Relaxed structures from a DFT study of HI adsorbed on hydroxylated monoclinic HfO2(-111), with 2.3 terminal OH and 2.3 bridging OH per nm²

They can include metastable forms and reference structures, such as a clean host or a free molecule. Learned potentials proposed many of the starting structures, and made any amorphous part.

A slab (H13Hf36IO78), relaxed in r2SCAN+rVV10 with the first 45 atoms held:
128
Lattice="11.8704 0 0 -4.9449 11.0328 0 0 0 28" pbc="T T F"
H 5.751 0.775 5.004
H 0.148 4.439 5
H 6.411 8.122 5.001
O 6.536 0.742 5.556
O 0.933 4.409 5.553
O 7.196 8.091 5.554
H 7.313 2.317 5.789
H 1.708 5.995 5.787
H -3.897 9.674 5.787
O 7.827 3.063 6.194
O 2.221 6.74 6.193
O -3.384 10.418 6.194
O 10.59 0.437 6.717
O 4.985 4.115 6.717
O -0.62 7.793 6.717
O 4.18 0.523 6.891
O -1.425 4.201 6.891
O 4.84 7.878 6.891
O 1.743 1.992 7.309
Hf 9.5 2.307 7.263
O 8.008 5.67 7.308
Hf 3.895 5.984 7.263
O 2.403 9.348 7.307
Hf -1.71 9.662 7.263
Hf 6.26 0.164 7.485
O 8.253 0.694 7.528
Hf 3.756 2.563 7.468
Hf 0.655 3.841 7.484
O 2.648 4.372 7.528
Hf -1.849 6.241 7.467
Hf 6.92 7.519 7.484
O -2.957 8.05 7.527
Hf 4.416 9.918 7.467
Hf 0.508 0.409 7.787
Hf 6.774 4.087 7.787
Hf 1.168 7.764 7.787
O 5.817 2.115 8.188
O 0.213 5.793 8.187
O 6.478 9.47 8.187
O -0.555 2.245 8.378
O 5.71 5.923 8.378
O 0.104 9.6 8.378
O 8.502 3.201 8.729
O 2.897 6.879 8.728
O -2.708 10.556 8.728
O 3.703 2.771 9.436
O -1.905 6.462 9.44
O 4.362 10.114 9.433
O 6.615 0.16 9.786
O 1.002 3.832 9.794
O 7.285 7.504 9.796
O 0.2 0.296 9.94
O 6.473 3.971 9.944
O 0.864 7.658 9.941
Hf 5.482 1.98 10.293
Hf -0.132 5.678 10.329
Hf 6.166 9.32 10.295
Hf -0.272 2.283 10.545
Hf 6.007 5.96 10.547
Hf 0.389 9.636 10.542
O 4.215 0.421 10.6
O -1.389 4.089 10.6
O 4.889 7.766 10.61
O 9.611 1.677 10.672
Hf 8.517 3.505 10.744
O 4.027 5.351 10.676
Hf 2.912 7.161 10.747
O -1.575 9.049 10.708
Hf -2.709 10.857 10.749
Hf 8.368 0.102 10.971
Hf 2.748 3.798 10.984
Hf -2.819 7.463 11.033
O 1.751 1.809 11.341
O 2.438 9.141 11.342
O 8.033 5.473 11.357
O 7.224 1.942 11.542
O 1.638 5.63 11.504
O -3.967 9.303 11.514
O 5.208 10.355 11.844
O 4.553 2.982 11.868
O -1.069 6.66 11.894
O -0.311 2.533 12.581
O 5.979 6.211 12.576
O 0.448 9.998 12.559
O 8.802 3.507 12.884
O 3.218 7.21 12.912
O -2.439 10.938 12.904
O 2.415 3.663 13.071
O -3.196 7.319 13.132
O 3.088 11.008 13.083
Hf 1.446 1.706 13.506
Hf 7.733 5.361 13.513
Hf 2.143 9.02 13.472
Hf 7.598 1.943 13.698
O 6.236 8.753 13.739
Hf 4.488 3.225 13.828
O -0.015 5.069 13.774
Hf 1.972 5.603 13.801
Hf -3.629 9.294 13.807
Hf 5.152 10.558 13.806
O 5.628 1.395 13.861
O 0.916 7.461 13.911
O 0.218 0.107 14.007
O 6.526 3.752 14.035
Hf -1.134 6.891 13.976
Hf 5.01 7.141 14.043
Hf -0.644 10.847 13.983
Hf -1.268 3.483 14.062
O -1.551 8.992 14.247
O 4.074 5.242 14.387
O 9.583 1.58 14.452
O 3.254 1.685 14.557
O 9.491 5.262 14.556
O 3.904 9.027 14.584
O 0.4 2.71 15.102
O 6.684 6.394 15.097
O 0.984 9.994 15.16
H 0.926 3.456 15.51
H 7.21 7.141 15.496
O 1.754 4.923 15.691
O -3.856 8.685 15.707
H 6.793 0.321 15.775
O 7.328 1.16 15.807
H 0.686 9.286 15.771
H 8.171 0.968 16.233
H 2.509 4.914 16.284
H -3.078 8.521 16.262
I -0.738 7.249 16.917

A slab (H13Hf36IO78), relaxed in r2SCAN+rVV10 with the first 45 atoms held:
128
Lattice="11.8704 0 0 -4.9449 11.0328 0 0 0 28" pbc="T T F"
H 5.751 0.775 5.004
H 0.148 4.439 5
H 6.411 8.122 5.001
O 6.536 0.742 5.556
O 0.933 4.409 5.553
O 7.196 8.091 5.554
H 7.313 2.317 5.789
H 1.708 5.995 5.787
H -3.897 9.674 5.787
O 7.827 3.063 6.194
O 2.221 6.74 6.193
O -3.384 10.418 6.194
O 10.59 0.437 6.717
O 4.985 4.115 6.717
O -0.62 7.793 6.717
O 4.18 0.523 6.891
O -1.425 4.201 6.891
O 4.84 7.878 6.891
O 1.743 1.992 7.309
Hf 9.5 2.307 7.263
O 8.008 5.67 7.308
Hf 3.895 5.984 7.263
O 2.403 9.348 7.307
Hf -1.71 9.662 7.263
Hf 6.26 0.164 7.485
O 8.253 0.694 7.528
Hf 3.756 2.563 7.468
Hf 0.655 3.841 7.484
O 2.648 4.372 7.528
Hf -1.849 6.241 7.467
Hf 6.92 7.519 7.484
O -2.957 8.05 7.527
Hf 4.416 9.918 7.467
Hf 0.508 0.409 7.787
Hf 6.774 4.087 7.787
Hf 1.168 7.764 7.787
O 5.817 2.115 8.188
O 0.213 5.793 8.187
O 6.478 9.47 8.187
O -0.555 2.245 8.378
O 5.71 5.923 8.378
O 0.104 9.6 8.378
O 8.502 3.201 8.729
O 2.897 6.879 8.728
O -2.708 10.556 8.728
O 3.701 2.771 9.431
O -1.912 6.452 9.445
O 4.366 10.12 9.433
O 6.615 0.156 9.785
O 1.003 3.832 9.784
O 7.281 7.504 9.796
O 0.205 0.288 9.943
O 6.467 3.978 9.934
O 0.867 7.655 9.944
Hf 5.49 1.982 10.296
Hf -0.132 5.67 10.322
Hf 6.162 9.323 10.298
Hf -0.263 2.276 10.533
Hf 5.993 5.961 10.53
Hf 0.394 9.635 10.542
O 4.22 0.416 10.601
O -1.379 4.087 10.618
O 4.881 7.769 10.618
O 9.629 1.685 10.675
O 4.01 5.362 10.666
O -1.578 9.033 10.69
Hf 8.516 3.498 10.751
Hf 2.901 7.17 10.755
Hf -2.695 10.842 10.752
Hf 8.366 0.121 10.977
Hf 2.747 3.798 10.974
Hf -2.821 7.452 11.034
O 1.768 1.798 11.334
O 2.441 9.154 11.345
O 8.01 5.474 11.353
O 7.243 1.964 11.504
O 1.619 5.623 11.52
O -3.958 9.278 11.528
O 4.535 3.01 11.843
O 5.214 10.363 11.84
O -1.057 6.669 11.895
O -0.277 2.511 12.574
O 5.951 6.194 12.574
O 0.407 9.938 12.557
O 8.82 3.565 12.925
O 3.185 7.204 12.921
O -2.414 10.913 12.906
O 2.396 3.655 13.072
O 3.093 11.024 13.076
O -3.162 7.263 13.172
Hf 1.484 1.669 13.497
Hf 7.649 5.356 13.481
Hf 2.138 9.062 13.491
O 5.602 1.414 13.717
O 6.245 8.732 13.709
Hf 7.588 1.938 13.799
Hf 4.473 3.222 13.804
O -0.104 5.082 13.837
Hf 1.951 5.589 13.799
Hf -3.625 9.282 13.805
Hf 5.16 10.552 13.802
O 0.901 7.47 13.931
O 0.241 0.083 14
O 6.479 3.773 13.99
Hf -1.071 6.972 13.952
Hf 4.977 7.155 14.042
Hf -0.591 10.857 14.018
Hf -1.237 3.378 14.058
O -1.541 8.986 14.294
O 9.66 1.546 14.409
O 4.036 5.251 14.381
O 3.27 1.673 14.566
O 3.921 9.022 14.57
O 9.323 5.096 14.811
O 0.441 2.672 15.099
O 6.656 6.401 15.091
O 1.075 10.08 15.073
H 0.952 3.433 15.503
H 7.172 7.168 15.473
H 1.584 10.813 15.505
O 7.29 1.362 15.718
O 1.729 4.916 15.692
H 9.418 5.464 15.721
O 7.97 8.678 15.701
H 8.052 1.331 16.301
H 2.494 4.902 16.272
H -3.14 8.506 16.277
I -1.044 6.934 16.946

A slab (H13Hf36IO78), relaxed in r2SCAN+rVV10 with the first 45 atoms held:
128
Lattice="11.8704 0 0 -4.9449 11.0328 0 0 0 28" pbc="T T F"
H 5.751 0.775 5.004
H 0.148 4.439 5
H 6.411 8.122 5.001
O 6.536 0.742 5.556
O 0.933 4.409 5.553
O 7.196 8.091 5.554
H 7.313 2.317 5.789
H 1.708 5.995 5.787
H -3.897 9.674 5.787
O 7.827 3.063 6.194
O 2.221 6.74 6.193
O -3.384 10.418 6.194
O 10.59 0.437 6.717
O 4.985 4.115 6.717
O -0.62 7.793 6.717
O 4.18 0.523 6.891
O -1.425 4.201 6.891
O 4.84 7.878 6.891
O 1.743 1.992 7.309
Hf 9.5 2.307 7.263
O 8.008 5.67 7.308
Hf 3.895 5.984 7.263
O 2.403 9.348 7.307
Hf -1.71 9.662 7.263
Hf 6.26 0.164 7.485
O 8.253 0.694 7.528
Hf 3.756 2.563 7.468
Hf 0.655 3.841 7.484
O 2.648 4.372 7.528
Hf -1.849 6.241 7.467
Hf 6.92 7.519 7.484
O -2.957 8.05 7.527
Hf 4.416 9.918 7.467
Hf 0.508 0.409 7.787
Hf 6.774 4.087 7.787
Hf 1.168 7.764 7.787
O 5.817 2.115 8.188
O 0.213 5.793 8.187
O 6.478 9.47 8.187
O -0.555 2.245 8.378
O 5.71 5.923 8.378
O 0.104 9.6 8.378
O 8.502 3.201 8.729
O 2.897 6.879 8.728
O -2.708 10.556 8.728
O 3.697 2.765 9.436
O -1.907 6.442 9.434
O 4.358 10.12 9.435
O 6.613 0.146 9.788
O 1.008 3.824 9.788
O 7.272 7.503 9.788
O 0.206 0.3 9.94
O 6.47 3.977 9.938
O 0.865 7.654 9.938
Hf 5.491 1.978 10.298
Hf -0.113 5.653 10.296
Hf 6.15 9.333 10.297
Hf 5.996 5.954 10.546
Hf 0.393 9.631 10.547
O 4.225 0.414 10.621
Hf -0.267 2.277 10.553
O -1.38 4.09 10.62
O 4.885 7.768 10.622
O 9.627 1.678 10.677
O 4.02 5.36 10.675
O -1.586 9.039 10.674
Hf 8.513 3.489 10.75
Hf 2.905 7.172 10.752
Hf -2.7 10.853 10.752
Hf 8.36 0.116 10.989
Hf 2.755 3.797 10.989
Hf -2.848 7.477 10.981
O 1.768 1.796 11.361
O 8.037 5.468 11.35
O 2.43 9.146 11.358
O 7.238 1.949 11.502
O 1.632 5.628 11.503
O -3.974 9.309 11.504
O 4.553 3.015 11.847
O -1.053 6.687 11.843
O 5.211 10.361 11.851
O -0.282 2.537 12.586
O 5.989 6.208 12.581
O 0.377 9.881 12.576
O 8.801 3.521 12.923
O 3.201 7.195 12.925
O -2.41 10.88 12.923
O 2.429 3.659 13.088
O -3.186 7.335 13.073
O 3.082 11.009 13.084
Hf 1.467 1.68 13.518
Hf 7.746 5.35 13.489
Hf 2.127 9.035 13.516
O 5.591 1.388 13.717
O -0.008 5.066 13.745
O 6.254 8.736 13.745
Hf 7.589 1.921 13.813
Hf 4.496 3.207 13.812
Hf 1.983 5.599 13.815
Hf -1.109 6.891 13.805
Hf -3.621 9.278 13.798
Hf 5.15 10.564 13.816
O 0.241 0.088 14.01
O 6.511 3.773 14.016
Hf 4.997 7.139 14.035
O 0.905 7.445 14.005
Hf -0.599 10.822 14.036
Hf -1.263 3.466 14.055
O 9.66 1.563 14.4
O 4.066 5.245 14.415
O -1.554 8.921 14.399
O -2.34 5.352 14.546
O 3.265 1.662 14.574
O 3.921 9.013 14.573
O 0.419 2.71 15.104
O 6.7 6.389 15.123
O 1.072 10.062 15.093
H 0.933 3.456 15.514
H 7.213 7.18 15.473
H 1.59 10.812 15.502
O 7.27 1.289 15.712
O 1.702 5.007 15.736
O 7.958 8.648 15.717
H 7.986 1.361 16.348
H 2.479 4.973 16.3
H -3.135 8.592 16.28
H 7.236 5.246 16.512
I 8.033 4.369 17.661

A slab (H13Hf36IO78), relaxed in r2SCAN+rVV10 with the first 45 atoms held:
128
Lattice="11.8704 0 0 -4.9449 11.0328 0 0 0 28" pbc="T T F"
H 5.751 0.775 5.004
H 0.148 4.439 5
H 6.411 8.122 5.001
O 6.536 0.742 5.556
O 0.933 4.409 5.553
O 7.196 8.091 5.554
H 7.313 2.317 5.789
H 1.708 5.995 5.787
H -3.897 9.674 5.787
O 7.827 3.063 6.194
O 2.221 6.74 6.193
O -3.384 10.418 6.194
O 10.59 0.437 6.717
O 4.985 4.115 6.717
O -0.62 7.793 6.717
O 4.18 0.523 6.891
O -1.425 4.201 6.891
O 4.84 7.878 6.891
O 1.743 1.992 7.309
Hf 9.5 2.307 7.263
O 8.008 5.67 7.308
Hf 3.895 5.984 7.263
O 2.403 9.348 7.307
Hf -1.71 9.662 7.263
Hf 6.26 0.164 7.485
O 8.253 0.694 7.528
Hf 3.756 2.563 7.468
Hf 0.655 3.841 7.484
O 2.648 4.372 7.528
Hf -1.849 6.241 7.467
Hf 6.92 7.519 7.484
O -2.957 8.05 7.527
Hf 4.416 9.918 7.467
Hf 0.508 0.409 7.787
Hf 6.774 4.087 7.787
Hf 1.168 7.764 7.787
O 5.817 2.115 8.188
O 0.213 5.793 8.187
O 6.478 9.47 8.187
O -0.555 2.245 8.378
O 5.71 5.923 8.378
O 0.104 9.6 8.378
O 8.502 3.201 8.729
O 2.897 6.879 8.728
O -2.708 10.556 8.728
O 3.698 2.755 9.437
O -1.908 6.447 9.431
O 4.359 10.113 9.434
O 6.612 0.16 9.802
O 1.007 3.821 9.788
O 7.274 7.503 9.785
O 0.202 0.298 9.937
O 6.471 3.967 9.939
O 0.863 7.662 9.943
Hf 5.483 1.977 10.294
Hf -0.111 5.661 10.292
Hf 6.16 9.327 10.294
Hf -0.271 2.273 10.545
Hf 5.998 5.951 10.546
O 4.222 0.415 10.626
O -1.382 4.09 10.603
O 4.891 7.764 10.626
Hf 0.386 9.642 10.602
O 9.612 1.68 10.671
Hf 8.519 3.506 10.74
O 4.021 5.352 10.664
Hf 2.906 7.168 10.744
O -1.58 9.04 10.698
Hf -2.696 10.85 10.76
Hf 8.366 0.104 10.976
Hf 2.752 3.799 10.984
Hf -2.85 7.474 10.986
O 8.032 5.471 11.341
O 2.44 9.146 11.344
O 1.76 1.791 11.358
O 7.231 1.951 11.546
O 1.631 5.637 11.488
O -3.965 9.311 11.498
O -1.061 6.676 11.837
O 5.213 10.364 11.835
O 4.565 3 11.854
O -0.311 2.517 12.577
O 5.97 6.168 12.578
O 0.414 9.931 12.635
O 8.809 3.529 12.895
O 3.197 7.193 12.914
O -2.406 10.892 12.965
O 2.413 3.684 13.053
O -3.212 7.308 13.069
O 3.094 11.002 13.085
Hf 1.452 1.685 13.506
Hf 7.738 5.362 13.509
Hf 2.135 9.012 13.481
Hf 7.596 1.938 13.7
O -0.008 5.05 13.722
O 6.253 8.73 13.685
Hf 4.498 3.236 13.812
Hf 1.982 5.595 13.812
Hf -1.118 6.879 13.799
Hf -3.608 9.267 13.811
Hf 5.166 10.543 13.796
O 5.622 1.382 13.879
O 0.225 0.086 13.999
Hf -1.262 3.475 14.045
O 6.539 3.751 14.034
Hf 5.012 7.14 14.034
O 0.91 7.434 14.024
Hf -0.662 10.861 14.184
O -1.533 8.859 14.271
O 9.593 1.58 14.435
O 4.056 5.242 14.413
O 3.248 1.752 14.489
O -2.344 5.325 14.57
O 3.939 9.003 14.569
O 0.397 2.708 15.097
O 6.686 6.389 15.089
O 1.191 10.016 15.131
H 0.919 3.446 15.514
H 7.207 7.131 15.506
O 1.689 4.992 15.729
O 7.947 8.656 15.702
H 6.841 0.399 15.778
O 7.359 1.249 15.824
H 0.927 9.491 15.899
H 8.215 1.058 16.225
H 2.458 4.937 16.301
H -3.231 8.825 16.353
I -1.337 10.78 17.046
